Relaxed point defects in Sc3In2Cu5O10 (C2/m)

Each is one defect in a periodic cell, named by the atoms that it adds and removes. Nearby atoms may have rearranged, and its site needn't be the most stable one. Unless it was free, the lattice is the bulk crystal's, which may come from another functional.

Cu in place of one O atom (Cu21In8O39Sc12, charge -2, atomic moments summing to 0.8 μB), loosely relaxed in r2SCAN:
80
Lattice="-4.6931 -8.1349 5.7151 4.6931 -8.1349 -5.7151 11.2823 0 0.015" pbc="T T T"
O 12.216 -8.159 -4.719
Cu 6.004 -8.941 -3.55
Cu 3.755 -9.692 -2.959
Cu 4.442 -7.059 -2.971
Cu 6.488 -11.491 -2.94
Cu 12.177 -11.355 -2.888
Cu 12.134 -8.197 -2.892
Cu 12.065 -4.84 -2.931
Cu 9.548 -9.686 -2.816
Cu 9.55 -6.516 -2.801
Cu 6.471 -4.658 -2.808
Cu 7.044 -7.095 -2.729
O 3.776 -6.54 -1.162
O 6.593 -14.631 -1.128
O 9.426 -12.945 -1.078
O 0.926 -11.402 -1.091
O 6.624 -11.399 -1.123
O 3.705 -9.782 -1.12
O 0.919 -8.138 -1.08
O 12.171 -4.911 -1.12
O 9.378 -3.379 -1.096
O 12.073 -1.676 -1.079
O 6.522 -1.633 -1.11
O 9.385 -9.701 -0.993
O 6.728 -8.043 -1.01
O 9.372 -6.523 -0.963
O 6.602 -4.819 -0.983
O 3.733 -3.189 -1.005
O 0.996 -14.689 -0.898
O 3.709 -13.084 -0.931
Sc 2.834 -8.124 -0.153
Sc 2.812 -4.913 -0.2
Sc 5.634 -13.019 -0.096
Sc 2.812 -11.395 -0.064
In 5.658 -9.741 -0.141
Sc 11.27 -3.292 -0.05
In 8.425 -1.662 -0.105
In 8.461 -14.62 0.007
Sc 11.283 -13.031 0.007
Sc 8.468 -11.371 -0.046
In 0.013 -9.777 0.038
In 5.636 -6.486 0.03
Sc 5.604 -3.218 -0.002
Sc 8.476 -8.122 0.117
In 0.003 -6.503 0.059
Sc 8.447 -4.888 0.054
In 2.763 -1.607 0.251
In 2.807 -14.677 0.54
O 1.973 -6.55 0.94
O 10.265 -1.717 0.938
O 10.35 -14.632 0.987
O 7.498 -12.93 0.967
O 4.706 -11.402 0.951
O 7.534 -9.783 1.007
O 1.956 -9.715 0.97
O 4.662 -8.167 0.973
O 4.622 -4.835 0.987
O 1.733 -3.65 0.978
O 7.484 -3.284 1.012
O 5.069 -14.602 1.083
O 1.711 -12.675 1.078
O 10.277 -11.412 1.059
O -0.941 -8.14 1.147
O 7.565 -6.489 1.15
O 10.281 -4.869 1.109
O 4.924 -1.604 1.077
Cu 4.76 -11.457 2.786
Cu 1.896 -9.773 2.787
Cu 7.431 -9.833 2.828
Cu 4.697 -8.181 2.796
Cu 1.978 -6.511 2.767
Cu 4.65 -4.817 2.815
Cu -0.955 -11.296 2.876
Cu -1.043 -4.999 2.941
Cu -0.987 -8.054 2.988
Cu 7.69 -6.515 2.992
O 4.73 -8.129 4.614
O -0.934 -8.06 4.812
Sc 6.539 -8.161 5.681
Sc 0.948 -8.11 5.654

Cu in place of one Sc atom (Cu21In8O40Sc11, charge -2), loosely relaxed in r2SCAN:
80
Lattice="-4.6931 -8.1349 5.7151 4.6931 -8.1349 -5.7151 11.2823 0 0.015" pbc="T T T"
Cu 4.688 -8.13 -5.706
O 6.556 -8.141 -4.694
O 12.155 -8.138 -4.646
Cu 9.362 -9.759 -2.866
Cu 6.612 -8.136 -2.883
Cu 9.357 -6.516 -2.868
Cu 6.578 -11.455 -2.845
Cu 12.254 -11.457 -2.845
Cu 3.695 -9.87 -2.812
Cu 12.217 -8.136 -2.834
Cu 3.676 -6.395 -2.805
Cu 6.578 -4.825 -2.848
Cu 12.258 -4.822 -2.849
O 0.972 -14.493 -1.115
O 6.596 -8.135 -1.054
O 0.984 -1.791 -1.124
O 6.558 -14.643 -1.018
O 3.795 -12.971 -1.034
O 9.417 -12.954 -1.044
O 0.97 -11.412 -1.03
O 6.6 -11.436 -1.023
O 3.716 -9.752 -0.992
O 9.362 -9.765 -1.043
O 0.981 -8.137 -1.027
O 3.714 -6.521 -0.987
O 9.362 -6.506 -1.044
O 0.97 -4.864 -1.032
O 6.601 -4.836 -1.025
O 3.799 -3.302 -1.031
O 9.417 -3.317 -1.041
O 6.561 -1.627 -1.016
In 2.771 -14.657 -0.023
In 8.51 -14.656 0.026
Sc 11.281 -13.098 0.015
Sc 5.639 -13.035 0.004
Sc 2.81 -11.408 -0.003
Sc 8.475 -11.407 0.012
In 5.641 -9.78 0.004
In 11.284 -9.79 0.01
Sc 2.823 -8.139 0.047
Sc 8.461 -8.137 -0.04
In 5.642 -6.495 0.006
In 11.284 -6.488 0.011
Sc 2.812 -4.868 -0.004
Sc 8.475 -4.869 0.011
Sc 5.644 -3.24 0.004
Sc 11.287 -3.178 0.006
In 2.774 -1.621 -0.02
In 8.514 -1.617 0.03
O 4.723 -14.648 1.022
O 1.867 -12.959 1.05
O 7.487 -12.975 1.037
O 4.683 -11.439 1.035
O 10.316 -11.413 1.038
O 7.571 -9.755 0.994
O 10.304 -8.14 1.033
O 1.922 -6.51 1.049
O 7.569 -6.524 1
O 10.316 -4.866 1.035
O 4.684 -4.838 1.033
O 7.49 -3.305 1.04
O 4.726 -1.63 1.024
O 10.301 -14.487 1.129
O 1.922 -9.77 1.05
O 4.687 -8.14 1.064
O 1.867 -3.323 1.052
O 10.313 -1.787 1.123
Cu 7.615 -9.882 2.81
Cu -0.929 -8.14 2.84
Cu 7.595 -6.414 2.819
Cu -0.969 -4.822 2.85
Cu -0.963 -11.463 2.853
Cu 4.703 -11.449 2.857
Cu 1.925 -9.761 2.874
Cu 4.668 -8.137 2.893
Cu 1.917 -6.509 2.872
Cu 4.702 -4.818 2.855
O -0.87 -8.137 4.653
O 4.731 -8.134 4.704
Sc 0.949 -8.137 5.719

Cu in place of one Sc atom (Cu21In8O40Sc11, charge -1, atomic moments summing to 1 μB), relaxed in r2SCAN:
80
Lattice="-4.6931 -8.1349 5.7151 4.6931 -8.1349 -5.7151 11.2823 0 0.015" pbc="T T T"
O 6.462 -8.173 -4.726
O 12.176 -8.14 -4.658
Cu 9.409 -9.802 -2.878
Cu 3.804 -9.706 -2.882
Cu 6.471 -8.163 -2.903
Cu 9.39 -6.476 -2.858
Cu 6.58 -4.829 -2.853
Cu 6.577 -11.468 -2.849
Cu 12.217 -11.431 -2.846
Cu 12.241 -8.136 -2.841
Cu 3.685 -6.431 -2.791
Cu 12.221 -4.83 -2.843
O 9.364 -9.761 -1.056
O 6.589 -8.128 -1.076
O 1.004 -1.818 -1.142
O 0.843 -14.689 -1.019
O 6.557 -14.643 -1.009
O 3.766 -12.997 -1.036
O 9.412 -12.953 -1.038
O 0.957 -11.438 -1.037
O 6.584 -11.443 -1.027
O 3.711 -9.751 -1.045
O 0.987 -8.138 -1.031
O 3.725 -6.532 -0.974
O 9.362 -6.491 -1.032
O 0.978 -4.87 -1.029
O 6.619 -4.841 -1.023
O 3.813 -3.317 -1.035
O 9.429 -3.299 -1.025
O 6.579 -1.615 -1.023
In 2.76 -14.666 -0.012
In 8.493 -14.632 0.037
Sc 11.256 -13.068 0.041
Sc 5.625 -13.035 0.016
Sc 2.807 -11.404 -0.02
Sc 8.459 -11.395 0
In 5.629 -9.778 -0.013
In 11.281 -9.784 0.003
Sc 8.458 -8.134 -0.045
In 0.005 -6.495 0.005
In 5.654 -6.498 0.022
Sc 2.827 -4.881 0.008
Sc 8.476 -4.871 0.028
Sc 0.029 -3.205 -0.032
Sc 5.658 -3.242 -0.008
In 2.791 -1.644 -0.031
In 8.526 -1.608 0.02
Sc 2.826 -8.143 0.051
O 4.705 -14.66 1.033
O 1.855 -12.977 1.035
O 7.471 -12.959 1.044
O 4.664 -11.436 1.032
O 10.306 -11.405 1.038
O 1.923 -9.785 1.042
O 7.559 -9.744 0.98
O 10.297 -8.139 1.037
O 4.701 -4.832 1.037
O 10.329 -4.838 1.043
O 1.872 -3.323 1.047
O 7.518 -3.278 1.043
O 4.728 -1.632 1.013
O 10.443 -1.585 1.025
O 10.281 -14.457 1.149
O 4.694 -8.149 1.082
O 1.921 -6.515 1.06
O 7.574 -6.525 1.051
Cu 7.597 -9.845 2.797
Cu -0.957 -8.139 2.847
Cu -0.94 -11.446 2.852
Cu 4.701 -11.448 2.862
Cu 1.891 -9.796 2.867
Cu 4.816 -8.115 2.909
Cu 7.485 -6.57 2.888
Cu 1.879 -6.48 2.882
Cu -0.928 -4.848 2.853
Cu 4.707 -4.81 2.859
O -0.892 -8.135 4.665
O 4.824 -8.103 4.732
Sc 0.949 -8.137 5.719
Cu 6.592 -8.138 5.724

Cu in place of one In atom (Cu21In7O40Sc12, charge -2), loosely relaxed in r2SCAN:
80
Lattice="-4.6931 -8.1349 5.7151 4.6931 -8.1349 -5.7151 11.2823 0 0.015" pbc="T T T"
Sc 10.324 -8.136 -5.698
O 6.534 -8.148 -4.673
O 12.182 -8.143 -4.671
Cu 12.275 -11.528 -2.86
Cu 6.571 -11.443 -2.853
Cu 3.755 -9.788 -2.865
Cu 9.306 -9.762 -2.858
Cu 6.582 -8.147 -2.851
Cu 12.234 -8.119 -2.852
Cu 3.741 -6.509 -2.855
Cu 9.374 -6.506 -2.851
Cu 6.573 -4.85 -2.846
Cu 12.21 -4.847 -2.84
Cu 11.232 -9.864 -1.154
O 1.028 -11.528 -1.058
O 0.996 -8.102 -1.059
O 0.888 -14.666 -1.035
O 6.539 -14.665 -1.025
O 3.788 -12.991 -1.036
O 9.414 -12.99 -1.036
O 6.596 -11.444 -1.033
O 3.723 -9.776 -1.05
O 9.244 -9.757 -1.045
O 6.609 -8.137 -1.034
O 3.71 -6.515 -1.03
O 9.339 -6.502 -1.035
O 0.939 -4.869 -1.024
O 6.588 -4.837 -1.026
O 3.773 -3.309 -1.008
O 9.415 -3.304 -1.023
O 0.89 -1.645 -1.03
O 6.523 -1.635 -1.003
In 2.805 -14.619 -0.01
In 8.463 -14.619 0.026
Sc 5.634 -13.01 -0.014
Sc -0.014 -12.95 0.025
Sc 2.774 -11.356 0.041
Sc 8.519 -11.365 0.043
In 5.636 -9.784 -0.005
Sc 2.746 -8.21 0.032
In -0.018 -6.578 0.024
In 5.624 -6.521 -0.007
Sc 2.806 -4.923 -0.009
Sc 8.453 -4.92 0.011
Sc 5.627 -3.268 0.014
Sc 11.272 -3.278 0.014
In 2.806 -1.656 0.003
In 8.455 -1.65 0.009
Sc 8.52 -8.174 0.064
O 4.731 -14.654 1.042
O 10.378 -14.686 1.049
O 7.465 -12.998 1.046
O 4.702 -11.456 1.041
O 4.673 -8.14 1.043
O 1.92 -6.508 1.045
O 7.521 -6.496 1.042
O 4.664 -4.851 1.041
O 10.306 -4.839 1.039
O 1.844 -3.313 1.035
O 7.493 -3.312 1.031
O 4.725 -1.641 1.037
O 10.375 -1.643 1.04
O 1.857 -13.002 1.052
O 10.196 -11.644 1.12
O 2.145 -9.785 1.115
O 7.535 -9.78 1.061
O 10.19 -7.988 1.135
Cu -1.016 -11.577 2.892
Cu 4.71 -11.441 2.865
Cu 1.991 -9.776 2.895
Cu 7.51 -9.803 2.878
Cu -0.979 -8.063 2.895
Cu 4.677 -8.137 2.863
Cu 1.893 -6.52 2.865
Cu 7.511 -6.494 2.87
Cu -0.968 -4.86 2.854
Cu 4.675 -4.873 2.864
O -0.909 -8.146 4.707
O 4.723 -8.142 4.685
Sc 6.581 -8.126 5.716

Cu in place of one In atom (Cu21In7O40Sc12, charge -1, atomic moments summing to 1 μB), relaxed in r2SCAN:
80
Lattice="-4.6931 -8.1349 5.7151 4.6931 -8.1349 -5.7151 11.2823 0 0.015" pbc="T T T"
O 6.543 -8.144 -4.706
O 12.167 -8.148 -4.634
Cu 6.568 -11.457 -2.884
Cu 3.774 -9.782 -2.865
Cu 9.299 -9.797 -2.911
Cu 6.569 -8.15 -2.878
Cu 3.767 -6.514 -2.858
Cu 9.374 -6.513 -2.855
Cu 12.181 -4.86 -2.855
Cu 6.58 -4.841 -2.86
Cu 12.18 -11.36 -2.801
Cu 12.18 -8.255 -2.803
O 6.574 -11.453 -1.054
O 9.167 -9.778 -1.121
O 6.589 -8.141 -1.056
O 3.779 -3.316 -1.078
O 6.542 -14.661 -1.029
O 0.873 -14.62 -1.044
O 3.775 -12.97 -1.045
O 9.418 -12.982 -1.028
O 0.926 -11.335 -0.991
O 3.724 -9.773 -1.047
O 0.925 -8.285 -0.999
O 3.705 -6.535 -1.037
O 9.352 -6.519 -1.027
O 0.935 -4.892 -1.044
O 6.603 -4.849 -1.03
O 9.405 -3.312 -1.008
O 0.87 -1.635 -1.044
O 6.545 -1.643 -0.997
In 2.804 -1.655 -0.051
Sc 11.269 -16.251 0.004
In 2.807 -14.626 -0.042
In 8.455 -14.627 0.036
Sc 5.63 -13.016 -0.004
Sc 11.272 -12.934 0.009
Sc 2.783 -11.353 0.025
Sc 8.479 -11.351 -0.032
In 5.631 -9.788 -0.002
Cu 11.269 -9.8 0.002
Sc 2.772 -8.202 0.026
Sc 8.486 -8.201 -0.033
In 11.272 -6.597 0.007
In 5.631 -6.523 -0.003
Sc 2.807 -4.92 -0.035
Sc 8.451 -4.918 0.031
Sc 5.63 -3.272 -0.002
Sc 11.271 -3.287 0.001
In 8.457 -1.656 0.046
O 4.718 -14.664 1.028
O 10.384 -14.626 1.047
O 1.845 -12.985 1.025
O 7.486 -12.975 1.036
O 4.69 -11.456 1.045
O 10.335 -11.334 0.991
O 7.538 -9.777 1.043
O 10.335 -8.289 0.989
O 4.673 -8.143 1.047
O 1.908 -6.522 1.028
O 7.555 -6.537 1.039
O 4.659 -4.853 1.026
O 10.324 -4.892 1.036
O 1.854 -3.317 0.999
O 4.715 -1.644 0.988
O 10.392 -1.643 1.041
O 2.107 -9.782 1.114
O 7.481 -3.319 1.077
Cu -0.911 -11.353 2.802
Cu -0.908 -8.266 2.794
Cu -0.932 -4.838 2.846
Cu 4.705 -11.446 2.874
Cu 1.974 -9.805 2.902
Cu 7.497 -9.771 2.863
Cu 4.68 -8.141 2.87
Cu 1.89 -6.515 2.858
Cu 7.495 -6.508 2.863
Cu 4.689 -4.85 2.857
O -0.906 -8.145 4.624
O 4.715 -8.14 4.698
Sc 0.937 -8.141 5.711

Sc in place of one O atom (Cu20In8O39Sc13, charge +1), loosely relaxed in r2SCAN:
80
Lattice="-4.6931 -8.1349 5.7151 4.6931 -8.1349 -5.7151 11.2823 0 0.015" pbc="T T T"
O 12.231 -8.138 -4.713
O 9.68 -9.6 -4.421
O 9.693 -6.668 -4.411
Cu 6.428 -8.154 -3.28
Cu 3.791 -9.635 -2.964
Cu 3.791 -6.639 -2.961
Cu 12.189 -11.458 -2.891
Sc 8.956 -8.127 -2.917
Cu 12.252 -8.137 -2.886
Cu 12.204 -4.809 -2.889
Cu 6.479 -11.672 -2.846
Cu 9.846 -10.633 -2.784
Cu 9.875 -5.632 -2.766
Cu 6.473 -4.574 -2.843
O 6.713 -8.136 -1.258
O 9.327 -9.613 -1.186
O 9.327 -6.66 -1.183
O 6.516 -14.605 -1.067
O 9.4 -12.949 -1.088
O 12.165 -11.388 -1.083
O 3.702 -9.742 -1.146
O 0.904 -8.134 -1.076
O 3.705 -6.522 -1.144
O 12.166 -4.88 -1.08
O 9.395 -3.32 -1.087
O 6.516 -1.657 -1.067
O 0.91 -14.614 -1.018
O 6.575 -11.488 -1.035
O 6.571 -4.776 -1.035
O 0.906 -1.658 -1.024
O 3.726 -13.128 -0.901
O 3.72 -3.137 -0.899
In 5.647 -9.76 -0.172
In 5.649 -6.51 -0.175
Sc 2.801 -11.39 -0.109
Sc 2.809 -8.136 -0.055
Sc 2.8 -4.88 -0.103
In 8.438 -14.626 -0.036
Sc 5.598 -13.045 0.044
Sc 11.261 -12.999 0.01
Sc 8.43 -11.38 -0.034
In -0.025 -9.757 0.045
In -0.024 -6.517 0.047
Sc 8.426 -4.892 -0.035
Sc 11.257 -3.277 0.011
Sc 5.594 -3.22 0.038
In 8.437 -1.646 -0.034
Sc 8.424 -8.138 0.174
In 2.692 -14.662 0.505
In 2.678 -1.602 0.488
O 4.719 -8.135 0.905
O 10.37 -1.593 0.948
O 10.372 -14.689 0.952
O 7.535 -12.951 1.01
O 4.653 -11.375 0.97
O 7.528 -9.778 1.023
O 1.932 -9.736 0.984
O 1.931 -6.538 0.986
O 7.526 -6.499 1.024
O 4.655 -4.894 0.973
O 7.525 -3.324 1.01
O 1.703 -12.678 1.053
O 10.231 -11.367 1.078
O 10.227 -4.908 1.075
O 1.702 -3.589 1.052
O 10.274 -8.139 1.158
Cu 4.725 -8.134 2.727
Cu 4.669 -11.377 2.797
Cu 1.871 -9.827 2.813
Cu 1.863 -6.446 2.815
Cu 4.685 -4.898 2.797
Cu -1.018 -11.227 2.941
Cu 7.6 -9.793 2.874
Cu 7.591 -6.488 2.878
Cu -1.019 -5.051 2.939
Cu -1.052 -8.142 3.02
O 4.684 -8.134 4.546
O -0.988 -8.137 4.868
Sc 6.517 -8.137 5.466
Sc 0.932 -8.129 5.561

Sc in place of one O atom (Cu20In8O39Sc13, charge +3), loosely relaxed in r2SCAN:
80
Lattice="-4.6931 -8.1349 5.7151 4.6931 -8.1349 -5.7151 11.2823 0 0.015" pbc="T T T"
O 12.162 -8.137 -4.67
O 9.427 -9.587 -4.376
O 9.415 -6.692 -4.377
Cu 6.288 -8.147 -3.298
Cu 6.517 -11.558 -2.864
Cu 12.193 -11.483 -2.862
Cu 3.796 -9.631 -2.948
Cu 3.795 -6.639 -2.944
Cu 12.179 -4.786 -2.869
Cu 6.532 -4.713 -2.868
Cu 9.864 -10.648 -2.784
Sc 8.923 -8.134 -2.788
Cu 12.214 -8.14 -2.849
Cu 9.827 -5.607 -2.787
O 6.777 -8.136 -1.335
O 9.34 -9.614 -1.181
O 9.338 -6.663 -1.187
O 9.41 -12.976 -1.065
O 0.916 -11.428 -1.058
O 3.714 -9.749 -1.127
O 3.711 -6.515 -1.124
O 0.916 -4.844 -1.065
O 6.583 -4.782 -1.053
O 9.406 -3.294 -1.069
O 0.911 -14.649 -1.03
O 6.467 -14.621 -1.017
O 3.755 -13.098 -0.962
O 6.584 -11.481 -1.05
O 0.946 -8.137 -1.047
O 0.911 -1.618 -1.029
O 6.469 -1.647 -1.019
O 3.748 -3.162 -0.946
In 5.663 -9.754 -0.17
In 5.662 -6.513 -0.173
Sc 2.819 -11.39 -0.076
Sc 2.815 -4.878 -0.068
In 8.412 -14.625 -0.009
Sc 5.601 -13 0.025
Sc 11.259 -13.017 0.034
Sc 8.447 -11.39 -0.028
In 0.003 -9.765 0.031
Sc 2.829 -8.135 -0.002
In 0.002 -6.509 0.022
Sc 8.441 -4.881 -0.027
Sc 5.598 -3.266 0.03
Sc 11.259 -3.257 0.024
In 8.412 -1.646 -0.009
In 2.729 -14.693 0.213
Sc 8.447 -8.14 0.222
In 2.72 -1.57 0.238
O 4.759 -8.135 0.913
O 10.362 -14.697 0.968
O 1.815 -12.914 1.036
O 7.502 -12.949 1.025
O 4.665 -11.374 0.989
O 1.945 -9.771 1.019
O 7.533 -9.784 1.014
O 1.94 -6.507 1.02
O 7.531 -6.493 1.011
O 4.665 -4.896 0.99
O 10.264 -4.885 1.044
O 1.804 -3.368 1.041
O 7.505 -3.325 1.031
O 10.363 -1.581 0.964
O 10.265 -11.391 1.057
O 10.307 -8.136 1.117
Cu 4.728 -8.133 2.741
Cu 4.7 -11.346 2.816
Cu 4.709 -4.917 2.818
Cu -0.978 -11.264 2.906
Cu 1.838 -9.793 2.852
Cu 7.573 -9.766 2.863
Cu 1.825 -6.481 2.853
Cu 7.564 -6.505 2.861
Cu -0.973 -5.002 2.892
Cu -1.004 -8.142 2.951
O 4.623 -8.133 4.564
O -0.97 -8.136 4.79
Sc 6.457 -8.136 5.468
Sc 0.936 -8.135 5.629

Sc in place of one O atom (Cu20In8O39Sc13, charge +5), loosely relaxed in r2SCAN:
80
Lattice="-4.6931 -8.1349 5.7151 4.6931 -8.1349 -5.7151 11.2823 0 0.015" pbc="T T T"
O 12.161 -8.262 -4.715
O 6.573 -8.088 -4.724
Cu 3.725 -6.505 -2.952
Cu 6.619 -11.409 -2.868
Cu 3.704 -9.781 -2.897
Cu 12.218 -8.329 -2.868
Cu 6.675 -8.037 -2.908
Cu 9.498 -6.637 -2.938
Cu 12.168 -4.855 -2.876
Cu 12.35 -11.518 -2.806
Cu 9.437 -9.804 -2.805
Cu 7.491 -5.527 -2.588
O 6.363 -4.619 -1.394
O 3.905 -3.252 -1.173
O 6.425 -1.793 -1.195
O 6.527 -14.675 -1.095
O 0.93 -14.587 -1.058
O 9.305 -12.961 -1.063
O 3.705 -9.724 -1.053
O 6.64 -8.111 -1.089
O 9.384 -6.512 -1.107
O 3.748 -6.444 -1.136
O 0.978 -4.855 -1.075
O 9.449 -3.355 -1.058
O 0.933 -1.626 -1.054
O 3.673 -12.985 -0.987
O 1.012 -11.528 -0.96
O 6.586 -11.417 -1.034
O 9.399 -9.846 -0.974
O 1.02 -8.274 -1.032
In 2.872 -14.756 -0.19
Sc 11.089 -13.059 -0.2
Sc 2.9 -7.99 -0.172
Sc 2.904 -11.277 -0.096
In 0.05 -6.538 -0.059
In 5.679 -6.45 -0.112
Sc 2.841 -4.847 -0.053
In 8.479 -1.694 -0.091
In 8.406 -14.695 0.022
Sc 5.626 -13.04 -0.041
Sc 8.382 -11.388 0.014
In 5.656 -9.748 0.012
Sc 8.489 -8.153 -0.03
Sc 0.038 -3.248 -0.016
In 2.843 -1.661 0.002
In 0.019 -9.854 0.057
Sc 8.603 -4.893 0.105
Sc 5.675 -3.247 0.304
O 4.74 -14.715 0.96
O 10.371 -14.646 0.965
O 7.445 -13.025 1.022
O 4.671 -11.455 1.009
O 7.567 -9.737 1.04
O 4.679 -8.092 0.98
O 10.343 -8.143 0.996
O 1.978 -6.506 0.97
O 7.553 -6.459 0.967
O 4.692 -4.885 1
O 1.912 -3.308 1.01
O 10.389 -1.642 1.006
O 10.387 -4.871 1.061
O 7.564 -3.337 1.058
O 4.747 -1.611 1.075
O -0.755 -11.576 1.26
O 1.773 -10.29 1.42
Cu 4.681 -11.581 2.829
Cu 2.399 -9.036 2.801
Cu -0.91 -8.171 2.782
Cu 4.661 -8.068 2.804
Cu 1.963 -6.568 2.799
Cu 7.558 -6.378 2.818
Cu 4.645 -4.864 2.827
Cu -1.855 -11.514 2.859
Cu 7.58 -9.776 2.858
Cu -1.032 -4.827 2.876
Sc 0.81 -11.262 3.089
O -0.859 -8.243 4.586
O 4.727 -8.139 4.621
Sc 0.974 -8.189 5.629
Sc 6.581 -8.158 5.712

Sc in place of one O atom (Cu20In8O39Sc13, charge -1), loosely relaxed in r2SCAN:
80
Lattice="-4.6931 -8.1349 5.7151 4.6931 -8.1349 -5.7151 11.2823 0 0.015" pbc="T T T"
O 12.225 -8.144 -4.716
O 9.635 -9.646 -4.367
O 9.666 -6.642 -4.355
Cu 6.372 -8.12 -3.411
Cu 6.421 -11.663 -2.852
Cu 12.167 -11.467 -2.885
Cu 4.386 -9.376 -2.939
Cu 12.173 -8.15 -2.89
Cu 4.421 -6.86 -2.926
Cu 12.169 -4.786 -2.882
Cu 6.424 -4.556 -2.868
Cu 9.864 -10.629 -2.726
Sc 8.851 -8.132 -2.719
Cu 9.872 -5.637 -2.717
O 7.139 -8.192 -1.352
O 3.55 -9.795 -1.196
O 3.445 -6.452 -1.22
O 9.383 -12.91 -1.144
O 12.148 -11.406 -1.079
O 9.387 -9.651 -1.099
O 12.152 -8.141 -1.064
O 9.367 -6.646 -1.104
O 12.12 -4.856 -1.072
O 6.606 -4.71 -1.058
O 9.366 -3.367 -1.123
O 0.855 -14.655 -1.006
O 6.483 -14.618 -1.027
O 6.596 -11.531 -1.044
O 0.843 -1.622 -1.006
O 6.477 -1.645 -1.04
O 3.728 -13.136 -0.881
O 3.704 -3.13 -0.887
In 5.627 -6.552 -0.549
In 5.642 -9.729 -0.418
In 8.437 -14.627 -0.072
Sc 2.801 -11.373 -0.099
Sc 2.813 -8.122 -0.138
Sc 2.785 -4.893 -0.085
In 8.427 -1.647 -0.087
Sc 11.233 -13.034 0.001
Sc 8.428 -11.375 0
Sc 8.402 -4.904 0.022
Sc 11.216 -3.249 0.016
Sc 11.177 -0.006 0.01
Sc 5.589 -13.035 0.102
In -0.004 -9.771 0.069
In -0.012 -6.508 0.06
Sc 5.573 -3.238 0.079
Sc 8.419 -8.139 0.301
In 2.699 -14.679 0.49
In 2.672 -1.583 0.472
O 4.788 -8.111 0.756
O 4.671 -11.328 0.925
O 4.67 -4.95 0.898
O 10.27 -14.6 0.982
O 7.534 -12.954 1.015
O 1.688 -12.702 1.032
O 7.458 -9.793 1.022
O 1.932 -9.719 1.01
O 1.914 -6.556 1.027
O 7.441 -6.499 1.005
O 7.51 -3.316 1.018
O 10.258 -1.673 0.971
O 10.226 -11.375 1.103
O 10.213 -4.913 1.108
O 1.672 -3.561 1.05
O 10.309 -8.14 1.19
Cu 4.851 -8.089 2.636
Cu 4.741 -4.924 2.731
Cu 4.712 -11.374 2.756
Cu 1.82 -9.791 2.838
Cu 7.443 -9.776 2.882
Cu 1.809 -6.489 2.853
Cu 7.419 -6.508 2.874
Cu -1.013 -11.235 2.958
Cu -0.98 -8.14 3.034
Cu -1.008 -5.053 2.964
O 4.714 -8.127 4.503
O -0.955 -8.135 4.866
Sc 0.92 -8.138 5.673

Sc in place of one O atom (Cu20In8O39Sc13, charge -3), loosely relaxed in r2SCAN:
80
Lattice="-4.6931 -8.1349 5.7151 4.6931 -8.1349 -5.7151 11.2823 0 0.015" pbc="T T T"
Sc 4.621 -8.136 -5.567
O 12.183 -8.14 -4.675
O 9.724 -9.657 -4.441
O 9.722 -6.614 -4.437
Cu 6.457 -8.129 -3.488
Cu 12.17 -11.567 -2.888
Cu 4.446 -9.342 -2.882
Sc 9.137 -8.125 -2.898
Cu 12.151 -8.146 -2.863
Cu 4.494 -6.885 -2.875
Cu 12.162 -4.708 -2.889
Cu 6.405 -11.547 -2.84
Cu 9.882 -10.672 -2.8
Cu 9.836 -5.542 -2.807
Cu 6.397 -4.757 -2.849
O 7.539 -8.203 -1.846
O 3.509 -9.787 -1.199
O 9.45 -6.551 -1.166
O 3.498 -6.467 -1.198
O 9.371 -12.93 -1.12
O 12.147 -11.434 -1.083
O 9.479 -9.746 -1.141
O 12.1 -8.139 -1.056
O 12.133 -4.838 -1.081
O 9.355 -3.328 -1.115
O 6.52 -1.674 -1.05
O 0.84 -14.662 -0.992
O 6.52 -14.587 -1.047
O 6.557 -11.427 -1.026
O 6.551 -4.838 -1.029
O 0.823 -1.617 -0.996
O 3.72 -13.104 -0.91
O 3.705 -3.162 -0.906
In 5.593 -9.551 -0.245
In 5.58 -6.713 -0.238
Sc 2.78 -11.356 -0.1
Sc 2.742 -8.129 -0.146
Sc 2.768 -4.911 -0.094
In 8.429 -14.607 0.013
Sc 5.588 -12.971 0.044
Sc 11.229 -13.04 0.023
Sc 8.417 -11.349 -0.045
Sc 8.347 -8.149 0.021
Sc 8.406 -4.93 -0.046
Sc 5.583 -3.288 0.022
Sc 11.224 -3.239 0.018
In 8.428 -1.667 0.02
In -0.042 -9.792 0.086
In 11.227 -6.49 0.079
In 2.698 -14.683 0.427
In 2.682 -1.582 0.426
O 4.651 -11.303 0.936
O 4.646 -4.95 0.939
O 10.261 -14.562 1.027
O 7.502 -12.911 1.007
O 1.864 -9.745 1.002
O 1.844 -6.53 1.002
O 7.603 -6.502 1.045
O 7.489 -3.37 1.011
O 10.269 -1.716 1.035
O 1.686 -12.687 1.052
O 10.219 -11.418 1.106
O 7.628 -9.784 1.056
O 4.32 -8.116 1.133
O 10.223 -8.137 1.097
O 10.201 -4.873 1.094
O 1.667 -3.589 1.064
Cu 4.68 -11.313 2.769
Cu 1.878 -9.776 2.833
Cu 1.85 -6.492 2.835
Cu 4.682 -4.934 2.768
Cu -1.064 -11.262 2.948
Cu 7.603 -9.808 2.906
Cu -1.048 -8.127 2.933
Cu 4.449 -8.126 2.913
Cu 7.584 -6.491 2.901
Cu -1.063 -5.012 2.942
O 4.691 -8.137 4.715
O -0.901 -8.125 4.751
Sc 0.941 -8.13 5.56
